Relaxed crystal structures

CsTi9N12 (C2/m), relaxed in r2SCAN:
{"group": "C2/m", "cell": {"a": 5.22, "b": 9.042, "c": 12.473, "beta": 98.01}, "sites": [["Cs", "2a", 0, 0, 0], ["N", "4i", 0.4058, 0, 0.2211], ["N", "8j", 0.4078, 0.334, 0.2211], ["Ti", "4i", 0.7612, 0, 0.2869], ["Ti", "8j", 0.763, 0.3327, 0.2869], ["N", "4i", 0.1353, 0, 0.406], ["N", "8j", 0.1352, 0.3334, 0.4054], ["Ti", "2d", 0, 0.5, 0.5], ["Ti", "4h", 0, 0.1664, 0.5]]}

CsHf12N15 (P-31m), relaxed in r2SCAN:
{"group": "P-31m", "cell": {"a": 5.603, "c": 15.482}, "sites": [["Cs", "1a", 0, 0, 0], ["N", "6k", 0.3304, 0, 0.1807], ["Hf", "2e", 0, 0, 0.2372], ["Hf", "4h", "1/3", "2/3", 0.2322], ["N", "6k", 0.6663, 0, 0.3359], ["Hf", "6k", 0.3347, 0, 0.4163], ["N", "1b", 0, 0, 0.5], ["N", "2d", "1/3", "2/3", 0.5]]}

Hf3N4H2 (R-3m), relaxed in r2SCAN:
{"group": "R-3m", "cell": {"a": 3.256, "c": 31.193}, "sites": [["Hf", "3a", 0, 0, 0], ["Hf", "6c", 0, 0, 0.4162], ["N", "6c", 0, 0, 0.7092], ["N", "6c", 0, 0, 0.1179], ["H", "6c", 0, 0, 0.1505]]}

K2Hf9N12 (C2/m), relaxed in r2SCAN:
{"group": "C2/m", "cell": {"a": 5.6, "b": 9.7, "c": 11.98, "beta": 98.96}, "sites": [["K", "4g", 0, 0.3333, 0], ["N", "4i", 0.3997, 0, 0.1889], ["N", "8j", 0.3946, 0.3317, 0.1889], ["Hf", "4i", 0.7573, 0, 0.2655], ["Hf", "8j", 0.754, 0.3344, 0.2655], ["N", "4i", 0.1308, 0, 0.3923], ["N", "8j", 0.1312, 0.3334, 0.3933], ["Hf", "2d", 0, 0.5, 0.5], ["Hf", "4h", 0, 0.167, 0.5]]}

KHf6N8 (P2/m), relaxed in r2SCAN:
{"group": "P2/m", "cell": {"a": 5.595, "b": 3.245, "c": 12.087, "beta": 99.63}, "sites": [["K", "1a", 0, 0, 0], ["N", "2m", 0.3865, 0, 0.1946], ["N", "2n", 0.8922, 0.5, 0.1911], ["Hf", "2m", 0.7473, 0, 0.2627], ["Hf", "2n", 0.2516, 0.5, 0.2681], ["N", "2m", 0.128, 0, 0.3957], ["N", "2n", 0.6296, 0.5, 0.3946], ["Hf", "1g", 0.5, 0, 0.5], ["Hf", "1f", 0, 0.5, 0.5]]}

Na2Hf9N12 (C2/m), relaxed in r2SCAN:
{"group": "C2/m", "cell": {"a": 5.59, "b": 9.683, "c": 11.217, "beta": 99.56}, "sites": [["Na", "4g", 0, 0.3334, 0], ["N", "4i", 0.3943, 0, 0.1667], ["N", "8j", 0.3862, 0.3307, 0.1667], ["Hf", "4i", 0.7526, 0, 0.2489], ["Hf", "8j", 0.748, 0.3349, 0.2489], ["N", "4i", 0.1282, 0, 0.3845], ["N", "8j", 0.1287, 0.3334, 0.3857], ["Hf", "2d", 0, 0.5, 0.5], ["Hf", "4h", 0, 0.1672, 0.5]]}

Na2Ti15N18 (P-31m), relaxed in r2SCAN:
{"group": "P-31m", "cell": {"a": 5.202, "c": 15.493}, "sites": [["Na", "2c", "1/3", "2/3", 0], ["N", "6k", 0.3373, 0, 0.1185], ["Ti", "6k", 0.6689, 0, 0.1755], ["N", "2e", 0, 0, 0.2654], ["N", "4h", "1/3", "2/3", 0.2661], ["Ti", "6k", 0.3338, 0, 0.3437], ["N", "6k", 0.6668, 0, 0.4209], ["Ti", "1b", 0, 0, 0.5], ["Ti", "2d", "1/3", "2/3", 0.5]]}

LiHf3N4 (R-3m), relaxed in r2SCAN:
{"group": "R-3m", "cell": {"a": 3.204, "c": 31.163}, "sites": [["Li", "3a", 0, 0, 0], ["Hf", "3b", 0, 0, 0.5], ["Hf", "6c", 0, 0, 0.7454], ["N", "6c", 0, 0, 0.3801], ["N", "6c", 0, 0, 0.125]]}

Ti5N6H2 (R-3m), relaxed in r2SCAN:
{"group": "R-3m", "cell": {"a": 3.015, "c": 44.893}, "sites": [["Ti", "3a", 0, 0, 0], ["Ti", "6c", 0, 0, 0.7208], ["Ti", "6c", 0, 0, 0.4418], ["N", "6c", 0, 0, 0.3602], ["N", "6c", 0, 0, 0.0813], ["N", "6c", 0, 0, 0.7989], ["H", "6c", 0, 0, 0.8215]]}

Hf5N6H2 (P-3m1), relaxed in r2SCAN:
{"group": "P-3m1", "cell": {"a": 3.213, "c": 15.832}, "sites": [["Hf", "1a", 0, 0, 0], ["Hf", "2d", "1/3", "2/3", 0.8325], ["Hf", "2c", 0, 0, 0.3336], ["N", "2d", "1/3", "2/3", 0.078], ["N", "2d", "1/3", "2/3", 0.2552], ["N", "2d", "1/3", "2/3", 0.596], ["H", "2d", "1/3", "2/3", 0.5318]]}

Hf9N10H2 (P-3m1), relaxed in r2SCAN:
{"group": "P-3m1", "cell": {"a": 3.195, "c": 26.517}, "sites": [["Hf", "1a", 0, 0, 0], ["Hf", "2d", "1/3", "2/3", 0.8997], ["Hf", "2c", 0, 0, 0.2004], ["Hf", "2d", "1/3", "2/3", 0.301], ["Hf", "2c", 0, 0, 0.4004], ["N", "2d", "1/3", "2/3", 0.0471], ["N", "2d", "1/3", "2/3", 0.1534], ["N", "2d", "1/3", "2/3", 0.7526], ["N", "2d", "1/3", "2/3", 0.6466], ["N", "2d", "1/3", "2/3", 0.4427], ["H", "2d", "1/3", "2/3", 0.481]]}

Hf9N10H2 (P-1), relaxed in r2SCAN:
{"group": "P-1", "cell": {"a": 5.525, "b": 5.543, "c": 8.52, "alpha": 102.65, "beta": 71.04, "gamma": 79.43}, "sites": [["Hf", "1g", 0, 0.5, 0.5], ["Hf", "2i", 0.8198, 0.5134, 0.8975], ["Hf", "2i", 0.6004, 0.0039, 0.7903], ["Hf", "2i", 0.4008, 0.5014, 0.6912], ["Hf", "2i", 0.1929, 0.002, 0.6094], ["N", "2i", 0.3969, 0.7512, 0.9514], ["N", "2i", 0.2038, 0.2598, 0.8483], ["N", "2i", 0.0036, 0.2477, 0.2506], ["N", "2i", 0.7984, 0.2576, 0.6526], ["N", "2i", 0.6037, 0.7555, 0.548], ["H", "2i", 0.2116, 0.8687, 0.9805]]}
